Relaxed structures from a DFT study of the reaction OH* + EtSH → SEt* + H2O (surface group's replacement) on hydroxylated bixbyite Y2O3(111), with 3.1 bridging OH per nm²

They can include metastable forms and reference structures, such as a clean host or a free molecule. Learned potentials proposed many of the starting structures, and made any amorphous part.

A slab (C2H18O78SY48), relaxed in r2SCAN+rVV10 with the first 49 atoms held:
147
Lattice="14.9658 0 0 -7.4829 12.9608 0 0 0 27.5" pbc="T T F"
H -1.825 3.313 6.002
H 5.525 9.718 6.001
H -3.696 12.884 6
H 0.259 6.599 6.153
H -1.896 9.438 6.152
H 1.63 9.884 6.155
O -1.912 3.443 6.949
O 5.454 9.577 6.948
O -3.539 12.894 6.947
O 0.044 6.606 7.089
O -1.782 9.615 7.089
O 1.737 9.692 7.09
O 3.625 6.319 7.573
O -3.821 6.657 7.573
O 0.195 12.936 7.573
O 10.947 0.073 7.771
O 9.253 3.141 7.771
O 2.074 3.438 7.77
O 5.58 3.372 7.772
O 7.615 6.438 7.772
O 9.425 9.44 7.77
Y -1.958 5.545 8.085
Y 3.656 8.487 8.086
Y -1.699 11.879 8.085
Y 3.739 2.058 8.239
Y 7.326 2.067 8.162
Y 11.31 2.204 8.24
Y 9.509 5.306 8.162
Y 5.612 5.577 8.162
Y 7.398 8.688 8.24
Y 1.765 5.472 8.426
Y -0.001 8.637 8.361
Y -3.624 8.691 8.426
Y 1.857 11.748 8.427
Y 0.221 2.395 8.503
Y -5.519 11.567 8.505
Y 5.295 11.95 8.504
O 1.839 0.818 8.775
O 13.335 1.179 8.775
O 7.274 10.954 8.776
O 5.481 0.798 9.087
O 11.531 4.343 9.086
O -0.263 4.528 9.118
O 5.435 7.81 9.087
O 3.69 10.464 9.118
O -3.429 10.92 9.118
O -1.657 7.545 9.301
O 1.773 7.75 9.302
O -0.12 10.617 9.302
O 7.564 2.319 10.304
O 5.69 5.241 10.307
O 9.16 5.387 10.3
O 11.03 1.926 10.471
O 3.637 2.437 10.481
O 7.77 8.582 10.472
O 2.033 5.156 10.648
O -4.045 8.614 10.645
O 2.006 12.156 10.636
O 0.232 2.152 10.738
O -5.73 11.677 10.742
O 5.51 12.079 10.736
Y 2.1 0.942 11.116
Y 13.097 1.343 11.109
Y 7.255 10.66 11.114
Y 5.614 1.338 11.19
Y 10.989 4.186 11.182
Y 5.823 7.42 11.189
Y -0.005 4.33 11.334
Y -3.737 10.781 11.341
Y 3.742 10.8 11.327
Y 7.473 4.316 11.358
Y 9.132 1.226 11.471
Y 3.963 4.438 11.486
Y 1.86 7.286 11.539
Y 9.33 7.292 11.466
Y -2.125 7.688 11.541
Y 0.254 10.955 11.514
O -0.25 6.496 11.936
O 1.987 9.51 11.902
O -1.716 9.917 11.885
O 4.025 0.006 12.023
O 12.929 3.467 12.006
O 5.491 9.459 12.016
O 7.197 0.077 12.173
O 11.293 6.181 12.162
O 3.931 6.698 12.189
O 5.778 3.226 12.392
O 9.269 3.395 12.384
O 7.372 6.33 12.384
O 13.195 0.862 13.346
O 1.646 1.1 13.354
O 7.629 10.966 13.356
O 3.766 11.124 13.545
O 9.554 0.845 13.561
O 0.266 4.144 13.551
O 3.43 4.275 13.583
O 9.451 7.839 13.552
O -3.997 10.612 13.595
O 0.268 10.711 13.816
O 1.626 7.456 13.851
O -1.945 7.828 13.854
Y 2.182 9.627 14.137
Y -1.843 10.07 14.117
Y -1.755 3.152 14.21
Y -0.25 6.267 14.186
Y 5.622 9.851 14.222
Y -3.858 12.89 14.232
Y -7.477 12.949 14.289
Y 3.639 6.416 14.427
Y 11.168 6.533 14.4
Y 0.116 12.948 14.419
Y 9.36 3.05 14.534
Y 5.443 3.326 14.542
Y 7.616 6.57 14.535
Y 11.323 0.155 14.567
Y 1.948 3.081 14.578
Y 9.17 9.697 14.578
O -2.103 5.186 14.842
O 7.354 2.21 14.92
O 9.35 5.251 14.915
O 5.693 5.493 14.925
O 4.013 8.556 14.877
O -1.911 12.181 14.863
O 3.808 1.96 15.103
O 11.36 2.316 15.097
O 7.272 8.665 15.109
O -0.046 2.022 15.565
O 5.747 11.899 15.564
O -5.696 11.968 15.568
O 1.917 5.198 15.717
O 2.025 12.123 15.752
O -4.209 8.411 15.953
H -2.484 8.404 16.431
H -0.284 2.036 16.496
S -1.093 8.466 16.486
H 5.851 11.697 16.497
H -5.585 12.167 16.502
H 1.806 5.348 16.659
H 2.001 12.052 16.708
H -4.527 8.197 16.836
H 0.782 10.471 17.395
H 1.306 8.935 18.1
C -0.84 9.253 18.116
C 0.59 9.755 18.197
H -1.548 10.077 18.199
H -1.053 8.523 18.897
H 0.771 10.248 19.154

A slab (C2H18O78SY48), relaxed in r2SCAN+rVV10 with the first 49 atoms held:
147
Lattice="14.9658 0 0 -7.4829 12.9608 0 0 0 27.5" pbc="T T F"
H -1.825 3.313 6.002
H 5.525 9.718 6.001
H -3.696 12.884 6
H 0.259 6.599 6.153
H -1.896 9.438 6.152
H 1.63 9.884 6.155
O -1.912 3.443 6.949
O 5.454 9.577 6.948
O -3.539 12.894 6.947
O 0.044 6.606 7.089
O -1.782 9.615 7.089
O 1.737 9.692 7.09
O 3.625 6.319 7.573
O -3.821 6.657 7.573
O 0.195 12.936 7.573
O 10.947 0.073 7.771
O 9.253 3.141 7.771
O 2.074 3.438 7.77
O 5.58 3.372 7.772
O 7.615 6.438 7.772
O 9.425 9.44 7.77
Y -1.958 5.545 8.085
Y 3.656 8.487 8.086
Y -1.699 11.879 8.085
Y 3.739 2.058 8.239
Y 7.326 2.067 8.162
Y 11.31 2.204 8.24
Y 9.509 5.306 8.162
Y 5.612 5.577 8.162
Y 7.398 8.688 8.24
Y 1.765 5.472 8.426
Y -0.001 8.637 8.361
Y -3.624 8.691 8.426
Y 1.857 11.748 8.427
Y 0.221 2.395 8.503
Y -5.519 11.567 8.505
Y 5.295 11.95 8.504
O 1.839 0.818 8.775
O 13.335 1.179 8.775
O 7.274 10.954 8.776
O 5.481 0.798 9.087
O 11.531 4.343 9.086
O -0.263 4.528 9.118
O 5.435 7.81 9.087
O 3.69 10.464 9.118
O -3.429 10.92 9.118
O -1.657 7.545 9.301
O 1.773 7.75 9.302
O -0.12 10.617 9.302
O 7.565 2.319 10.305
O 5.689 5.241 10.308
O 9.162 5.386 10.301
O 11.031 1.927 10.473
O 3.636 2.438 10.482
O 7.771 8.581 10.472
O 2.033 5.16 10.65
O -4.044 8.611 10.645
O 2.006 12.158 10.634
O 0.231 2.151 10.738
O -5.73 11.676 10.742
O 5.511 12.081 10.734
Y 2.1 0.941 11.116
Y 13.097 1.343 11.111
Y 7.254 10.66 11.111
Y 5.613 1.339 11.19
Y 10.99 4.188 11.183
Y 5.824 7.42 11.188
Y -0.004 4.329 11.332
Y -3.736 10.778 11.344
Y 3.742 10.801 11.324
Y 7.473 4.315 11.358
Y 9.134 1.225 11.473
Y 3.962 4.441 11.488
Y 1.862 7.295 11.542
Y 9.332 7.291 11.465
Y -2.121 7.692 11.544
Y 0.25 10.952 11.509
O -0.249 6.496 11.934
O 1.987 9.517 11.904
O -1.719 9.909 11.877
O 4.024 0.005 12.023
O 12.929 3.467 12.009
O 5.492 9.46 12.01
O 7.198 0.078 12.169
O 11.3 6.181 12.17
O 3.929 6.702 12.191
O 5.776 3.226 12.394
O 9.27 3.395 12.385
O 7.373 6.328 12.384
O 13.192 0.863 13.35
O 1.644 1.101 13.355
O 7.625 10.971 13.353
O 0.265 4.139 13.544
O 9.455 7.841 13.548
O 3.777 11.133 13.533
O 9.553 0.844 13.568
O 3.428 4.28 13.588
O -3.995 10.608 13.604
O 0.255 10.71 13.804
O 1.618 7.472 13.859
O -1.926 7.831 13.886
Y 2.185 9.658 14.148
Y -1.84 10.071 14.126
Y -1.757 3.152 14.213
Y -0.242 6.261 14.171
Y 5.62 9.854 14.215
Y -3.861 12.892 14.231
Y -7.48 12.953 14.29
Y 3.634 6.427 14.428
Y 11.175 6.536 14.407
Y 0.115 12.946 14.403
Y 9.361 3.052 14.536
Y 5.441 3.328 14.544
Y 7.618 6.568 14.534
Y 11.325 0.149 14.573
Y 1.946 3.084 14.578
Y 9.153 9.7 14.571
O 7.355 2.209 14.919
O -2.094 5.189 14.853
O 9.356 5.252 14.914
O 5.691 5.497 14.924
O 4.01 8.566 14.87
O -1.914 12.197 14.859
O 3.805 1.963 15.107
O 11.358 2.313 15.1
O 7.264 8.663 15.097
O -0.047 2.025 15.566
O 5.748 11.898 15.564
O -5.698 11.967 15.569
O 1.887 5.212 15.706
O 2.033 12.019 15.702
O -4.317 8.38 15.992
H -0.283 2.041 16.497
H -2.8 8.687 16.508
H 5.849 11.691 16.496
H -5.599 12.161 16.505
H 1.952 11.868 16.647
H 1.787 5.36 16.65
H 10.29 8.095 16.839
S -1.466 9.04 16.845
H -0.382 11.784 17.207
H -2.679 10.998 17.507
C -1.865 10.435 17.965
C -0.656 11.326 18.158
H 0.198 10.762 18.538
H -2.206 10.02 18.914
H -0.881 12.126 18.865

A slab (C2H18O78SY48), relaxed in r2SCAN+rVV10 with the first 49 atoms held:
147
Lattice="14.9658 0 0 -7.4829 12.9608 0 0 0 27.5" pbc="T T F"
H -1.825 3.313 6.002
H 5.525 9.718 6.001
H -3.696 12.884 6
H 0.259 6.599 6.153
H -1.896 9.438 6.152
H 1.63 9.884 6.155
O -1.912 3.443 6.949
O 5.454 9.578 6.948
O -3.539 12.894 6.947
O 0.044 6.606 7.089
O -1.782 9.615 7.089
O 1.737 9.692 7.09
O 3.625 6.319 7.573
O -3.821 6.657 7.573
O 0.195 12.936 7.573
O 10.947 0.073 7.771
O 9.253 3.142 7.771
O 2.074 3.438 7.77
O 5.58 3.372 7.772
O 7.615 6.438 7.772
O 9.425 9.44 7.77
Y -1.958 5.546 8.085
Y 3.656 8.487 8.086
Y -1.699 11.879 8.085
Y 3.739 2.058 8.239
Y 7.326 2.067 8.162
Y 11.31 2.204 8.24
Y 9.509 5.306 8.162
Y 5.612 5.577 8.162
Y 7.398 8.688 8.24
Y 1.765 5.472 8.426
Y -0.001 8.637 8.362
Y -3.624 8.691 8.426
Y 1.857 11.748 8.427
Y 0.221 2.395 8.503
Y -5.519 11.567 8.505
Y 5.295 11.95 8.504
O 1.839 0.818 8.775
O 13.334 1.179 8.775
O 7.274 10.954 8.776
O 5.481 0.798 9.087
O 11.531 4.343 9.086
O -0.264 4.528 9.118
O 5.435 7.81 9.087
O 3.69 10.464 9.118
O -3.429 10.92 9.118
O -1.657 7.545 9.301
O 1.773 7.75 9.302
O -0.12 10.617 9.302
O 7.565 2.318 10.304
O 5.69 5.24 10.307
O 9.161 5.385 10.3
O 11.031 1.927 10.472
O 3.636 2.438 10.481
O 7.771 8.581 10.471
O 2.032 5.159 10.649
O -4.045 8.612 10.644
O 2.006 12.157 10.635
O 0.231 2.152 10.738
O -5.73 11.677 10.741
O 5.511 12.08 10.734
Y 2.1 0.942 11.115
Y 13.097 1.343 11.11
Y 7.255 10.659 11.113
Y 5.613 1.339 11.19
Y 10.99 4.186 11.183
Y 5.824 7.419 11.188
Y -0.004 4.33 11.334
Y -3.738 10.779 11.341
Y 3.743 10.8 11.325
Y 7.473 4.315 11.358
Y 9.134 1.225 11.474
Y 3.962 4.44 11.487
Y 1.861 7.293 11.543
Y 9.331 7.29 11.464
Y -2.123 7.689 11.543
Y 0.251 10.954 11.51
O -0.25 6.496 11.937
O 1.987 9.515 11.904
O -1.72 9.912 11.879
O 4.024 0.006 12.022
O 12.929 3.466 12.009
O 5.492 9.459 12.011
O 7.198 0.078 12.171
O 11.297 6.181 12.166
O 3.929 6.7 12.19
O 5.777 3.226 12.392
O 9.27 3.393 12.385
O 7.372 6.327 12.383
O 13.192 0.86 13.35
O 1.644 1.1 13.354
O 7.629 10.968 13.355
O 0.264 4.143 13.548
O 9.453 7.84 13.547
O 3.776 11.13 13.536
O 9.554 0.841 13.569
O 3.429 4.278 13.585
O -3.997 10.61 13.598
O 0.256 10.71 13.801
O 1.62 7.468 13.858
O -1.934 7.831 13.872
Y 2.183 9.652 14.146
Y -1.844 10.07 14.116
Y -1.756 3.154 14.213
Y -0.245 6.266 14.18
Y 5.622 9.852 14.217
Y -3.862 12.892 14.228
Y -7.478 12.949 14.29
Y 3.635 6.423 14.428
Y 11.171 6.536 14.406
Y 0.115 12.943 14.407
Y 9.361 3.05 14.536
Y 5.441 3.326 14.543
Y 7.617 6.568 14.534
Y 11.327 0.149 14.57
Y 1.947 3.083 14.577
Y 9.165 9.695 14.577
O 7.355 2.208 14.919
O -2.098 5.189 14.85
O 9.353 5.25 14.915
O 5.692 5.494 14.923
O 4.011 8.564 14.872
O -1.914 12.191 14.862
O 3.806 1.961 15.104
O 11.359 2.311 15.101
O 7.268 8.662 15.102
O -0.046 2.023 15.565
O 5.749 11.896 15.565
O -5.694 11.967 15.569
O 1.903 5.205 15.709
O 2.025 12.021 15.712
O -4.273 8.386 15.97
H -0.281 2.039 16.496
H -2.592 8.516 16.468
H 5.856 11.69 16.497
H -5.58 12.162 16.503
H 1.793 5.36 16.651
S -1.22 8.701 16.651
H 1.96 11.897 16.662
H -4.602 8.136 16.839
H -2.151 11.48 17.21
H -3.336 10.401 17.955
C -2.337 10.831 18.069
C -1.294 9.732 18.162
H -0.291 10.147 18.274
H -1.474 9.071 19.012
H -2.328 11.435 18.979

A slab (C2H16O77SY48), relaxed in r2SCAN+rVV10 with the first 49 atoms held:
144
Lattice="14.9658 0 0 -7.4829 12.9608 0 0 0 27.5" pbc="T T F"
H -1.825 3.313 6.002
H 5.525 9.718 6.001
H -3.696 12.884 6
H 0.259 6.599 6.153
H -1.896 9.438 6.152
H 1.63 9.884 6.155
O -1.912 3.443 6.949
O 5.454 9.577 6.948
O -3.539 12.894 6.947
O 0.044 6.606 7.089
O -1.782 9.615 7.089
O 1.737 9.692 7.09
O 3.625 6.319 7.573
O -3.821 6.657 7.573
O 0.195 12.936 7.573
O 10.947 0.073 7.771
O 9.253 3.141 7.771
O 2.074 3.438 7.77
O 5.58 3.372 7.772
O 7.615 6.438 7.772
O 9.425 9.44 7.77
Y -1.958 5.545 8.085
Y 3.656 8.487 8.086
Y -1.699 11.879 8.085
Y 3.739 2.058 8.239
Y 7.326 2.067 8.162
Y 11.31 2.204 8.24
Y 9.509 5.306 8.162
Y 5.612 5.577 8.162
Y 7.398 8.688 8.24
Y 1.765 5.472 8.426
Y -0.001 8.637 8.361
Y -3.624 8.691 8.426
Y 1.857 11.748 8.427
Y 0.221 2.395 8.503
Y -5.519 11.567 8.505
Y 5.295 11.95 8.504
O 1.839 0.818 8.775
O 13.335 1.179 8.775
O 7.274 10.954 8.776
O 5.481 0.798 9.087
O 11.531 4.343 9.086
O -0.263 4.528 9.118
O 5.435 7.81 9.087
O 3.69 10.464 9.118
O -3.429 10.92 9.118
O -1.657 7.545 9.301
O 1.773 7.75 9.302
O -0.12 10.617 9.302
O 7.568 2.321 10.307
O 5.705 5.247 10.312
O 9.172 5.406 10.311
O 11.026 1.924 10.472
O 3.64 2.444 10.479
O 7.784 8.58 10.486
O 2.044 5.158 10.644
O 1.992 12.15 10.638
O 0.229 2.148 10.732
O -4.041 8.605 10.651
O -5.736 11.68 10.736
O 5.501 12.082 10.73
Y 2.101 0.944 11.112
Y 13.094 1.342 11.107
Y 7.247 10.666 11.101
Y 5.614 1.342 11.191
Y 10.99 4.182 11.182
Y 5.842 7.422 11.191
Y 0.003 4.323 11.323
Y -3.736 10.788 11.332
Y 3.731 10.802 11.319
Y 7.484 4.321 11.364
Y 9.128 1.216 11.479
Y 3.973 4.444 11.488
Y 1.874 7.292 11.536
Y 9.352 7.296 11.513
Y -2.111 7.689 11.547
Y 0.228 10.939 11.529
O -0.23 6.489 11.915
O 1.973 9.518 11.907
O -1.741 9.91 11.904
O 4.021 0.019 12.013
O 12.931 3.467 12.004
O 5.483 9.462 12
O 7.19 0.063 12.179
O 11.313 6.169 12.183
O 3.943 6.705 12.19
O 5.786 3.232 12.393
O 9.273 3.387 12.386
O 7.4 6.34 12.408
O 13.179 0.866 13.345
O 1.638 1.111 13.346
O 7.598 10.998 13.335
O 0.279 4.124 13.526
O -4.04 10.634 13.546
O 3.763 11.134 13.527
O 9.538 0.83 13.575
O 3.439 4.288 13.587
O 9.525 7.847 13.636
O 1.633 7.463 13.855
O -1.879 7.803 13.854
O 0.211 10.657 13.854
Y -0.214 6.243 14.149
Y 2.176 9.653 14.144
Y -1.75 3.137 14.206
Y 5.602 9.86 14.205
Y -1.93 10.04 14.158
Y -3.872 12.899 14.221
Y -0.006 0.012 14.29
Y 3.651 6.429 14.427
Y -3.736 6.475 14.419
Y 0.092 12.919 14.42
Y 9.353 3.034 14.537
Y 5.449 3.329 14.545
Y 9.111 9.768 14.535
Y 11.315 0.146 14.573
Y 1.954 3.085 14.572
Y 7.645 6.572 14.56
O -1.938 12.178 14.844
O 7.346 2.191 14.921
O -2.048 5.165 14.87
O 9.381 5.233 14.91
O 5.71 5.5 14.928
O 4.003 8.572 14.876
O 3.81 1.968 15.092
O 11.357 2.31 15.091
O 7.254 8.675 15.062
O -5.728 12.002 15.541
O -0.048 2.037 15.56
O 5.739 11.901 15.557
O 1.888 5.214 15.699
O 2.023 12.009 15.707
S -3.754 8.797 16.252
H -0.275 2.049 16.494
H 5.847 11.696 16.49
H -5.553 12.077 16.483
H 1.796 5.343 16.646
H 1.954 11.869 16.655
C -3.894 8.947 18.069
H -5.549 10.33 18.117
H -3.951 11.105 18.102
H -4.483 8.103 18.429
H -2.891 8.851 18.487
C -4.525 10.261 18.493
H -4.559 10.344 19.583

A slab (C2H16O77SY48), relaxed in r2SCAN+rVV10 with the first 49 atoms held:
144
Lattice="14.9658 0 0 -7.4829 12.9608 0 0 0 27.5" pbc="T T F"
H -1.825 3.313 6.002
H 5.525 9.718 6.001
H -3.696 12.884 6
H 0.259 6.599 6.153
H -1.896 9.438 6.152
H 1.63 9.884 6.155
O -1.912 3.443 6.949
O 5.454 9.577 6.948
O -3.539 12.894 6.947
O 0.044 6.606 7.089
O -1.782 9.615 7.089
O 1.737 9.692 7.09
O 3.625 6.319 7.573
O -3.821 6.657 7.573
O 0.195 12.936 7.573
O 10.947 0.073 7.771
O 9.253 3.141 7.771
O 2.074 3.438 7.77
O 5.58 3.372 7.772
O 7.615 6.438 7.772
O 9.425 9.44 7.77
Y -1.958 5.545 8.085
Y 3.656 8.487 8.086
Y -1.699 11.879 8.085
Y 3.739 2.058 8.239
Y 7.326 2.067 8.162
Y 11.31 2.204 8.24
Y 9.509 5.306 8.162
Y 5.612 5.577 8.162
Y 7.398 8.688 8.24
Y 1.765 5.472 8.426
Y -0.001 8.637 8.361
Y -3.624 8.691 8.426
Y 1.857 11.748 8.427
Y 0.221 2.395 8.503
Y -5.519 11.567 8.505
Y 5.295 11.95 8.504
O 1.839 0.818 8.775
O 13.335 1.179 8.775
O 7.274 10.954 8.776
O 5.481 0.798 9.087
O 11.531 4.343 9.086
O -0.263 4.528 9.118
O 5.435 7.81 9.087
O 3.69 10.464 9.118
O -3.429 10.92 9.118
O -1.657 7.545 9.301
O 1.773 7.75 9.302
O -0.12 10.617 9.302
O 7.568 2.32 10.307
O 5.704 5.246 10.312
O 9.171 5.404 10.31
O 11.026 1.924 10.472
O 3.64 2.443 10.479
O 7.783 8.58 10.484
O 2.043 5.158 10.644
O -4.04 8.607 10.65
O 1.994 12.151 10.638
O 0.229 2.148 10.732
O -5.735 11.68 10.737
O 5.503 12.082 10.73
Y 2.101 0.944 11.112
Y 13.094 1.343 11.107
Y 7.248 10.665 11.102
Y 5.615 1.341 11.191
Y 10.99 4.183 11.182
Y 5.84 7.421 11.191
Y 0.002 4.324 11.324
Y -3.736 10.787 11.333
Y 3.732 10.802 11.32
Y 7.483 4.32 11.363
Y 9.129 1.216 11.479
Y 3.972 4.443 11.488
Y 1.873 7.292 11.537
Y 9.35 7.296 11.507
Y -2.112 7.69 11.547
Y 0.23 10.94 11.528
O -0.232 6.49 11.917
O 1.975 9.518 11.907
O -1.739 9.912 11.906
O 4.021 0.017 12.012
O 12.931 3.467 12.003
O 5.485 9.461 12.002
O 7.192 0.064 12.178
O 11.312 6.172 12.179
O 3.942 6.704 12.19
O 5.785 3.231 12.393
O 9.273 3.388 12.387
O 7.397 6.338 12.404
O 13.179 0.865 13.344
O 1.638 1.112 13.345
O 7.602 10.994 13.337
O 0.277 4.126 13.527
O 3.766 11.134 13.528
O 9.54 0.831 13.575
O 3.438 4.288 13.587
O 9.514 7.846 13.625
O -4.036 10.629 13.553
O 1.632 7.464 13.856
O -1.882 7.808 13.856
O 0.214 10.659 13.852
Y 2.179 9.654 14.145
Y -1.751 3.138 14.206
Y -0.217 6.244 14.151
Y 5.605 9.859 14.207
Y -1.922 10.043 14.157
Y -3.87 12.899 14.221
Y -0.006 0.011 14.287
Y 3.65 6.428 14.427
Y -3.742 6.482 14.417
Y 0.095 12.921 14.419
Y 9.354 3.035 14.537
Y 5.448 3.328 14.545
Y 9.116 9.762 14.541
Y 11.317 0.145 14.573
Y 1.953 3.085 14.572
Y 7.643 6.571 14.556
O -1.934 12.181 14.837
O 7.348 2.192 14.921
O -2.053 5.167 14.865
O 9.379 5.235 14.913
O 5.708 5.499 14.927
O 4.005 8.571 14.876
O 3.809 1.967 15.092
O 11.358 2.31 15.092
O 7.256 8.672 15.071
O -5.726 12.004 15.541
O -0.048 2.035 15.56
O 5.742 11.901 15.557
O 1.886 5.214 15.699
O 2.025 12.006 15.705
S -3.761 8.773 16.265
H -0.278 2.047 16.493
H 5.852 11.694 16.489
H -5.553 12.111 16.48
H 1.794 5.344 16.646
H 1.955 11.866 16.653
H 8.686 8.614 17.85
C -4.128 8.742 18.06
H -5.672 10.255 18.069
H -3.982 7.719 18.409
C 9.431 9.215 18.375
H -3.388 9.37 18.558
H 9.23 9.153 19.449

A slab (C2H16O77SY48), relaxed in r2SCAN+rVV10 with the first 49 atoms held:
144
Lattice="14.9658 0 0 -7.4829 12.9608 0 0 0 27.5" pbc="T T F"
H -1.825 3.313 6.002
H 5.525 9.718 6.001
H -3.696 12.884 6
H 0.259 6.599 6.153
H -1.896 9.438 6.152
H 1.63 9.884 6.155
O -1.912 3.443 6.949
O 5.454 9.577 6.948
O -3.539 12.894 6.947
O 0.044 6.606 7.089
O -1.782 9.615 7.089
O 1.737 9.692 7.09
O 3.625 6.319 7.573
O -3.821 6.657 7.573
O 0.195 12.936 7.573
O 10.947 0.073 7.771
O 9.253 3.141 7.771
O 2.074 3.438 7.77
O 5.58 3.372 7.772
O 7.615 6.438 7.772
O 9.425 9.44 7.77
Y -1.958 5.545 8.085
Y 3.656 8.487 8.086
Y -1.699 11.879 8.085
Y 3.739 2.058 8.239
Y 7.326 2.067 8.162
Y 11.31 2.204 8.24
Y 9.509 5.306 8.162
Y 5.612 5.577 8.162
Y 7.398 8.688 8.24
Y 1.765 5.472 8.426
Y -0.001 8.637 8.361
Y -3.624 8.691 8.426
Y 1.857 11.748 8.427
Y 0.221 2.395 8.503
Y -5.519 11.567 8.505
Y 5.295 11.95 8.504
O 1.839 0.818 8.775
O 13.335 1.179 8.775
O 7.274 10.954 8.776
O 5.481 0.798 9.087
O 11.531 4.343 9.086
O -0.263 4.528 9.118
O 5.435 7.81 9.087
O 3.69 10.464 9.118
O -3.429 10.92 9.118
O -1.657 7.545 9.301
O 1.773 7.75 9.302
O -0.12 10.617 9.302
O 7.567 2.321 10.307
O 5.705 5.247 10.312
O 9.172 5.407 10.31
O 11.026 1.925 10.473
O 3.64 2.442 10.48
O 7.783 8.581 10.485
O 2.046 5.157 10.643
O -4.04 8.607 10.65
O 1.992 12.151 10.638
O 0.228 2.146 10.733
O -5.736 11.679 10.738
O 5.501 12.083 10.731
Y 2.1 0.943 11.113
Y 13.093 1.344 11.108
Y 7.246 10.666 11.101
Y 5.614 1.34 11.192
Y 10.99 4.185 11.182
Y 5.841 7.422 11.191
Y 0.005 4.322 11.323
Y -3.737 10.785 11.336
Y 3.73 10.804 11.319
Y 7.484 4.321 11.363
Y 9.128 1.218 11.478
Y 3.974 4.442 11.487
Y 1.876 7.29 11.534
Y 9.352 7.298 11.51
Y -2.107 7.689 11.543
Y 0.229 10.94 11.528
O -0.227 6.486 11.91
O 1.973 9.516 11.906
O -1.74 9.913 11.905
O 4.02 0.014 12.016
O 12.931 3.47 12.005
O 5.481 9.463 12
O 7.192 0.064 12.178
O 11.313 6.175 12.179
O 3.944 6.703 12.19
O 5.785 3.231 12.393
O 9.273 3.39 12.386
O 7.399 6.339 12.406
O 13.177 0.87 13.346
O 1.638 1.11 13.347
O 7.596 10.999 13.337
O 0.277 4.125 13.528
O 3.758 11.135 13.528
O 9.539 0.835 13.572
O 3.438 4.287 13.586
O 9.516 7.853 13.631
O -4.039 10.623 13.559
O -1.863 7.801 13.841
O 1.634 7.461 13.854
O 0.215 10.657 13.856
Y -0.214 6.244 14.145
Y 2.175 9.648 14.141
Y -1.752 3.143 14.208
Y 5.597 9.862 14.205
Y -1.923 10.036 14.158
Y -3.871 12.895 14.225
Y -0.009 0.016 14.29
Y 3.653 6.426 14.428
Y -3.736 6.492 14.413
Y 0.094 12.922 14.42
Y 9.354 3.039 14.536
Y 5.449 3.327 14.545
Y 9.096 9.771 14.54
Y 11.313 0.15 14.573
Y 1.954 3.084 14.573
Y 7.644 6.572 14.558
O -1.934 12.177 14.838
O 7.348 2.193 14.922
O -2.05 5.173 14.878
O 9.385 5.24 14.91
O 5.711 5.498 14.926
O 4.001 8.571 14.876
O 3.811 1.966 15.092
O 11.356 2.314 15.093
O 7.246 8.674 15.06
O -5.734 12.004 15.542
O -0.051 2.04 15.561
O 5.737 11.902 15.557
O 1.897 5.21 15.703
O 2.021 12.03 15.712
S -3.775 8.808 16.246
H -0.277 2.052 16.495
H 5.845 11.697 16.489
H -5.556 12.077 16.483
H 1.803 5.34 16.65
H 1.957 11.897 16.661
H -2.794 6.545 17.93
H -1.61 7.847 18.048
C -3.66 8.526 18.049
C -2.588 7.511 18.397
H -4.637 8.187 18.394
H -3.454 9.486 18.522
H -2.532 7.366 19.48
